Relaxed structures from a DFT study of cyclo[C(C(CH2)(CH3))CHCHC(CH3)(O)CHCH] adsorbed on Ru(10-11)

They can include metastable forms and reference structures, such as a clean host or a free molecule. Learned potentials proposed many of the starting structures, and made any amorphous part.

A slab (C10H12ORu96), relaxed in rev-vdW-DF2 with the first 48 atoms held:
119
Lattice="12.7002 0 0 -2.2867 12.4927 0 0 0 25" pbc="T T F"
Ru -0.196 1.928 6
Ru 6.154 1.928 6
Ru 1.54 4.01 6
Ru 7.89 4.01 6
Ru 3.275 6.092 6
Ru 9.625 6.092 6
Ru -1.339 8.174 6
Ru 5.011 8.174 6
Ru 0.396 10.256 6
Ru 6.746 10.256 6
Ru 2.132 12.338 6
Ru 8.482 12.338 6
Ru 2.401 1.528 6.343
Ru 8.751 1.528 6.343
Ru 4.136 3.61 6.343
Ru 10.486 3.61 6.343
Ru -0.478 5.692 6.343
Ru 5.872 5.692 6.343
Ru 1.257 7.774 6.343
Ru 7.607 7.774 6.343
Ru 2.993 9.856 6.343
Ru 9.343 9.856 6.343
Ru -1.622 11.938 6.343
Ru 4.728 11.938 6.343
Ru 4.419 1.61 8.058
Ru 10.769 1.61 8.058
Ru -0.196 3.692 8.058
Ru 6.154 3.692 8.058
Ru 1.54 5.774 8.058
Ru 7.89 5.774 8.058
Ru 3.275 7.856 8.058
Ru 9.625 7.856 8.058
Ru -1.339 9.939 8.058
Ru 5.011 9.939 8.058
Ru 0.396 12.021 8.058
Ru 6.746 12.021 8.058
Ru 0.665 1.21 8.401
Ru 7.015 1.21 8.401
Ru 2.401 3.292 8.401
Ru 8.751 3.292 8.401
Ru 4.136 5.374 8.401
Ru 10.486 5.374 8.401
Ru -0.478 7.456 8.401
Ru 5.872 7.456 8.401
Ru 1.257 9.539 8.401
Ru 7.607 9.539 8.401
Ru 2.993 11.621 8.401
Ru 9.343 11.621 8.401
Ru 9.025 1.306 10.13
Ru 10.748 3.389 10.133
Ru 6.154 5.46 10.148
Ru 1.539 7.541 10.144
Ru 7.877 7.546 10.147
Ru 5.003 11.711 10.146
Ru 2.667 1.295 10.159
Ru 4.417 3.388 10.151
Ru -0.202 5.459 10.155
Ru 3.268 9.621 10.153
Ru 9.627 9.616 10.172
Ru -1.337 11.696 10.203
Ru 5.262 0.887 10.484
Ru 11.638 0.914 10.491
Ru 0.665 2.975 10.485
Ru 7.004 2.978 10.468
Ru 2.393 5.063 10.483
Ru 8.754 5.053 10.477
Ru 4.137 7.139 10.48
Ru 10.481 7.145 10.475
Ru -0.495 9.217 10.458
Ru 5.863 9.229 10.476
Ru 1.24 11.308 10.481
Ru 7.616 11.319 10.481
Ru 7.308 0.956 12.14
Ru 2.735 3.053 12.123
Ru 9.017 3.051 12.137
Ru 4.447 5.125 12.146
Ru 10.759 5.152 12.138
Ru -0.163 7.195 12.122
Ru 6.176 7.198 12.142
Ru 1.575 9.265 12.126
Ru 7.882 9.271 12.129
Ru 3.293 11.354 12.144
Ru 0.995 0.991 12.184
Ru 9.61 11.34 12.202
Ru 3.608 0.598 12.412
Ru 9.828 0.584 12.427
Ru 5.294 2.671 12.424
Ru 7.017 4.744 12.433
Ru 0.681 4.767 12.45
Ru 2.398 6.819 12.421
Ru 8.743 6.832 12.418
Ru 4.139 8.904 12.43
Ru 5.845 10.975 12.417
Ru 11.617 2.691 12.515
Ru 10.481 8.833 12.482
Ru -0.373 10.985 12.57
O -1.158 9.689 14.056
C 9.112 12.45 14.133
C 1.027 0.826 14.34
C 12.306 1.113 14.279
C 9.576 11.094 14.322
H 10.33 0.122 14.433
C -0.135 3.611 14.386
H 0.962 3.501 14.483
C -0.776 11.934 14.469
C 11.744 2.429 14.609
H 8.817 10.372 14.653
H 1.659 1.603 14.781
C -1.732 10.807 14.837
H -0.526 4.514 14.867
H 0.177 11.856 15.015
H 9.74 1.851 15.294
H 10.104 3.58 15.386
C 10.537 2.576 15.505
C -1.724 10.412 16.306
H 10.326 9.539 16.47
H 10.839 2.456 16.562
H -0.704 10.159 16.626
H 10.606 11.247 16.921

A slab (C10H12ORu96), relaxed in rev-vdW-DF2 with the first 48 atoms held:
119
Lattice="12.7002 0 0 -2.2867 12.4927 0 0 0 25" pbc="T T F"
Ru -0.196 1.928 6
Ru 6.154 1.928 6
Ru 1.54 4.01 6
Ru 7.89 4.01 6
Ru 3.275 6.092 6
Ru 9.625 6.092 6
Ru -1.339 8.174 6
Ru 5.011 8.174 6
Ru 0.396 10.256 6
Ru 6.746 10.256 6
Ru 2.132 12.338 6
Ru 8.482 12.338 6
Ru 2.401 1.528 6.343
Ru 8.751 1.528 6.343
Ru 4.136 3.61 6.343
Ru 10.486 3.61 6.343
Ru -0.478 5.692 6.343
Ru 5.872 5.692 6.343
Ru 1.257 7.774 6.343
Ru 7.607 7.774 6.343
Ru 2.993 9.856 6.343
Ru 9.343 9.856 6.343
Ru -1.622 11.938 6.343
Ru 4.728 11.938 6.343
Ru 4.419 1.61 8.058
Ru 10.769 1.61 8.058
Ru -0.196 3.692 8.058
Ru 6.154 3.692 8.058
Ru 1.54 5.774 8.058
Ru 7.89 5.774 8.058
Ru 3.275 7.856 8.058
Ru 9.625 7.856 8.058
Ru -1.339 9.939 8.058
Ru 5.011 9.939 8.058
Ru 0.396 12.021 8.058
Ru 6.746 12.021 8.058
Ru 0.665 1.21 8.401
Ru 7.015 1.21 8.401
Ru 2.401 3.292 8.401
Ru 8.751 3.292 8.401
Ru 4.136 5.374 8.401
Ru 10.486 5.374 8.401
Ru -0.478 7.456 8.401
Ru 5.872 7.456 8.401
Ru 1.257 9.539 8.401
Ru 7.607 9.539 8.401
Ru 2.993 11.621 8.401
Ru 9.343 11.621 8.401
Ru 9.029 1.304 10.138
Ru 4.412 3.377 10.148
Ru 6.145 5.454 10.148
Ru 3.273 9.611 10.123
Ru -1.356 11.72 10.143
Ru 2.681 1.295 10.15
Ru 10.765 3.385 10.152
Ru -0.193 5.466 10.156
Ru 1.539 7.546 10.183
Ru 7.88 7.549 10.155
Ru 9.605 9.629 10.158
Ru 5.001 11.724 10.173
Ru 5.267 0.898 10.465
Ru 11.609 0.896 10.48
Ru 0.655 2.985 10.476
Ru 7.008 2.988 10.467
Ru 2.402 5.058 10.476
Ru 8.75 5.072 10.478
Ru 4.117 7.149 10.487
Ru 10.482 7.147 10.482
Ru -0.487 9.224 10.482
Ru 5.849 9.239 10.493
Ru 1.252 11.294 10.473
Ru 7.576 11.314 10.496
Ru 0.961 0.965 12.145
Ru 7.3 1.022 12.113
Ru 2.728 3.031 12.142
Ru 9.067 3.067 12.128
Ru 4.464 5.073 12.143
Ru 10.796 5.124 12.146
Ru 6.182 7.183 12.129
Ru 1.527 9.299 12.138
Ru 3.252 11.376 12.119
Ru 9.629 11.371 12.145
Ru -0.176 7.192 12.15
Ru 7.896 9.283 12.154
Ru 9.918 0.617 12.412
Ru 11.633 2.668 12.426
Ru 0.659 4.73 12.424
Ru 7.03 4.762 12.422
Ru 8.747 6.827 12.423
Ru 10.474 8.908 12.426
Ru -0.524 10.995 12.406
Ru 3.501 0.552 12.461
Ru 2.429 6.805 12.512
Ru 4.208 8.87 12.483
Ru 5.294 2.65 12.568
Ru 5.897 11.071 12.568
O 6.519 1.434 13.942
C 2.72 10.514 14.147
C 2.782 11.967 14.114
H 1.709 10.089 14.303
H 1.807 12.467 14.406
C 3.874 9.675 14.49
C 2.478 7.545 14.559
C 5.151 10.381 14.627
C 5.236 11.807 14.571
C 6.277 0.203 14.685
C 3.762 8.242 14.663
H 1.571 8.115 14.799
H 5.89 7.792 15.015
H 4.797 6.401 15.092
H 2.466 6.571 15.071
H 5.989 9.831 15.056
H 6.112 12.258 15.051
C 4.885 7.472 15.323
C 6.038 0.619 16.138
H 5.17 1.293 16.192
H 4.81 7.59 16.421
H 6.919 1.148 16.529
H 3.557 12.227 16.764

A slab (C10H12ORu96), relaxed in rev-vdW-DF2 with the first 48 atoms held:
119
Lattice="12.7002 0 0 -2.2867 12.4927 0 0 0 25" pbc="T T F"
Ru -0.196 1.928 6
Ru 6.154 1.928 6
Ru 1.54 4.01 6
Ru 7.89 4.01 6
Ru 3.275 6.092 6
Ru 9.625 6.092 6
Ru -1.339 8.174 6
Ru 5.011 8.174 6
Ru 0.396 10.256 6
Ru 6.746 10.256 6
Ru 2.132 12.338 6
Ru 8.482 12.338 6
Ru 2.401 1.528 6.343
Ru 8.751 1.528 6.343
Ru 4.136 3.61 6.343
Ru 10.486 3.61 6.343
Ru -0.478 5.692 6.343
Ru 5.872 5.692 6.343
Ru 1.257 7.774 6.343
Ru 7.607 7.774 6.343
Ru 2.993 9.856 6.343
Ru 9.343 9.856 6.343
Ru -1.622 11.938 6.343
Ru 4.728 11.938 6.343
Ru 4.419 1.61 8.058
Ru 10.769 1.61 8.058
Ru -0.196 3.692 8.058
Ru 6.154 3.692 8.058
Ru 1.54 5.774 8.058
Ru 7.89 5.774 8.058
Ru 3.275 7.856 8.058
Ru 9.625 7.856 8.058
Ru -1.339 9.939 8.058
Ru 5.011 9.939 8.058
Ru 0.396 12.021 8.058
Ru 6.746 12.021 8.058
Ru 0.665 1.21 8.401
Ru 7.015 1.21 8.401
Ru 2.401 3.292 8.401
Ru 8.751 3.292 8.401
Ru 4.136 5.374 8.401
Ru 10.486 5.374 8.401
Ru -0.478 7.456 8.401
Ru 5.872 7.456 8.401
Ru 1.257 9.539 8.401
Ru 7.607 9.539 8.401
Ru 2.993 11.621 8.401
Ru 9.343 11.621 8.401
Ru 4.407 3.381 10.146
Ru 6.146 5.467 10.133
Ru 1.539 7.553 10.148
Ru 7.866 7.558 10.122
Ru 3.273 9.623 10.147
Ru 9.617 9.618 10.149
Ru -1.339 11.705 10.145
Ru 2.674 1.292 10.152
Ru 9.034 1.289 10.17
Ru 10.773 3.368 10.203
Ru -0.213 5.464 10.159
Ru 5 11.708 10.15
Ru 5.271 0.899 10.476
Ru 11.613 0.888 10.455
Ru 0.647 2.983 10.479
Ru 7.024 2.992 10.484
Ru 2.381 5.055 10.483
Ru 8.762 5.073 10.494
Ru 4.133 7.137 10.476
Ru 10.475 7.131 10.492
Ru -0.486 9.228 10.482
Ru 5.873 9.22 10.477
Ru 1.259 11.302 10.48
Ru 7.6 11.312 10.472
Ru 0.983 0.937 12.124
Ru 7.295 0.941 12.133
Ru 2.697 3.025 12.143
Ru 4.42 5.118 12.139
Ru -0.155 7.229 12.129
Ru 6.137 7.214 12.14
Ru 1.568 9.29 12.148
Ru 7.915 9.308 12.132
Ru 3.296 11.362 12.143
Ru 9.657 11.353 12.121
Ru 9.028 3.018 12.201
Ru 10.819 5.159 12.193
Ru 3.543 0.573 12.428
Ru 5.248 2.644 12.414
Ru 6.946 4.707 12.422
Ru 0.729 4.768 12.412
Ru 2.404 6.837 12.425
Ru 4.132 8.913 12.428
Ru 10.491 8.924 12.419
Ru -0.48 10.985 12.424
Ru 5.87 10.991 12.416
Ru 9.878 0.503 12.476
Ru 11.742 2.649 12.569
Ru 8.694 6.843 12.559
O 10.937 1.335 14.045
C 8.588 4.183 14.134
C 9.007 2.806 14.321
C 9.546 5.299 14.311
C 10.95 4.944 14.363
C 11.383 3.549 14.491
H 7.535 4.381 14.463
C 7.737 7.028 14.557
H 8.219 2.123 14.662
H 6.935 6.305 14.732
C 9.119 6.65 14.661
C 10.385 2.458 14.838
H 11.63 5.692 14.777
H 11.055 7.678 14.764
H 7.487 8.03 14.914
H -0.367 3.426 15.032
C 10.09 7.615 15.301
H 9.653 8.623 15.332
C 10.368 2.036 16.299
H 10.312 7.311 16.341
H 9.695 1.177 16.438
H 11.379 1.75 16.623
H 10.013 2.868 16.928

A slab (C10H12ORu96), relaxed in rev-vdW-DF2 with the first 48 atoms held:
119
Lattice="12.7002 0 0 -2.2867 12.4927 0 0 0 25" pbc="T T F"
Ru -0.196 1.928 6
Ru 6.154 1.928 6
Ru 1.54 4.01 6
Ru 7.89 4.01 6
Ru 3.275 6.092 6
Ru 9.625 6.092 6
Ru -1.339 8.174 6
Ru 5.011 8.174 6
Ru 0.396 10.256 6
Ru 6.746 10.256 6
Ru 2.132 12.338 6
Ru 8.482 12.338 6
Ru 2.401 1.528 6.343
Ru 8.751 1.528 6.343
Ru 4.136 3.61 6.343
Ru 10.486 3.61 6.343
Ru -0.478 5.692 6.343
Ru 5.872 5.692 6.343
Ru 1.257 7.774 6.343
Ru 7.607 7.774 6.343
Ru 2.993 9.856 6.343
Ru 9.343 9.856 6.343
Ru -1.622 11.938 6.343
Ru 4.728 11.938 6.343
Ru 4.419 1.61 8.058
Ru 10.769 1.61 8.058
Ru -0.196 3.692 8.058
Ru 6.154 3.692 8.058
Ru 1.54 5.774 8.058
Ru 7.89 5.774 8.058
Ru 3.275 7.856 8.058
Ru 9.625 7.856 8.058
Ru -1.339 9.939 8.058
Ru 5.011 9.939 8.058
Ru 0.396 12.021 8.058
Ru 6.746 12.021 8.058
Ru 0.665 1.21 8.401
Ru 7.015 1.21 8.401
Ru 2.401 3.292 8.401
Ru 8.751 3.292 8.401
Ru 4.136 5.374 8.401
Ru 10.486 5.374 8.401
Ru -0.478 7.456 8.401
Ru 5.872 7.456 8.401
Ru 1.257 9.539 8.401
Ru 7.607 9.539 8.401
Ru 2.993 11.621 8.401
Ru 9.343 11.621 8.401
Ru 9.016 1.309 10.143
Ru 4.414 3.386 10.138
Ru -0.203 5.459 10.148
Ru 1.53 7.537 10.149
Ru -1.342 11.693 10.123
Ru 2.673 1.313 10.173
Ru 10.767 3.377 10.151
Ru 6.15 5.467 10.152
Ru 7.893 7.548 10.156
Ru 3.265 9.631 10.155
Ru 9.624 9.628 10.183
Ru 4.991 11.71 10.159
Ru 5.248 0.904 10.496
Ru 11.625 0.883 10.473
Ru 0.652 2.98 10.464
Ru 6.995 2.978 10.48
Ru 2.394 5.07 10.467
Ru 8.74 5.067 10.477
Ru 10.488 7.14 10.476
Ru 4.136 7.154 10.478
Ru -0.497 9.23 10.487
Ru 5.868 9.229 10.482
Ru 1.234 11.321 10.493
Ru 7.598 11.306 10.482
Ru 0.924 0.966 12.119
Ru 7.301 0.96 12.145
Ru 9.047 3.046 12.145
Ru 2.685 3.104 12.113
Ru 4.452 5.149 12.128
Ru 10.814 5.113 12.142
Ru -0.15 7.155 12.142
Ru 6.182 7.206 12.147
Ru 1.567 9.265 12.129
Ru 9.613 11.381 12.138
Ru 7.91 9.274 12.15
Ru 3.282 11.365 12.154
Ru 9.849 0.584 12.406
Ru 5.304 2.699 12.412
Ru 7.018 4.75 12.426
Ru 2.416 6.844 12.423
Ru 8.745 6.812 12.423
Ru 4.132 8.909 12.423
Ru 5.86 10.989 12.426
Ru 11.586 2.634 12.461
Ru 10.515 8.886 12.512
Ru -0.406 10.952 12.483
Ru 3.57 0.66 12.567
Ru 0.68 4.732 12.568
O 1.905 3.516 13.941
C 0.394 0.102 14.147
C 0.455 1.554 14.114
H 9.796 12.168 14.303
H 12.181 2.054 14.405
C -0.738 11.757 14.49
C 2.909 1.396 14.57
C 10.569 9.624 14.559
C 0.539 12.463 14.626
C 1.663 2.284 14.684
C -0.848 10.323 14.662
H 9.662 10.191 14.803
H 3.786 1.847 15.049
H 1.281 9.875 15.014
H 0.191 8.484 15.092
H 10.56 8.649 15.07
H 1.377 11.914 15.055
C 0.276 9.555 15.324
C 1.426 2.701 16.137
H 0.557 3.375 16.191
H 0.202 9.673 16.421
H 2.306 3.231 16.527
H 1.231 1.817 16.764
